Relaxed structures: bilayer CaHCl

The layers stand free in vacuum.

One layer alone (2 Ca, 2 Cl and 2 H atoms), relaxed in r2SCAN+rVV10:
6
Lattice="3.7225 0 0 0 3.7225 0 0 0 27" pbc="T T F"
Cl 1.861 0 14.524
Ca 0 1.861 15.703
H 0 0 17.03
H 1.861 1.861 17.03
Ca 1.861 0 18.357
Cl 0 1.861 19.537
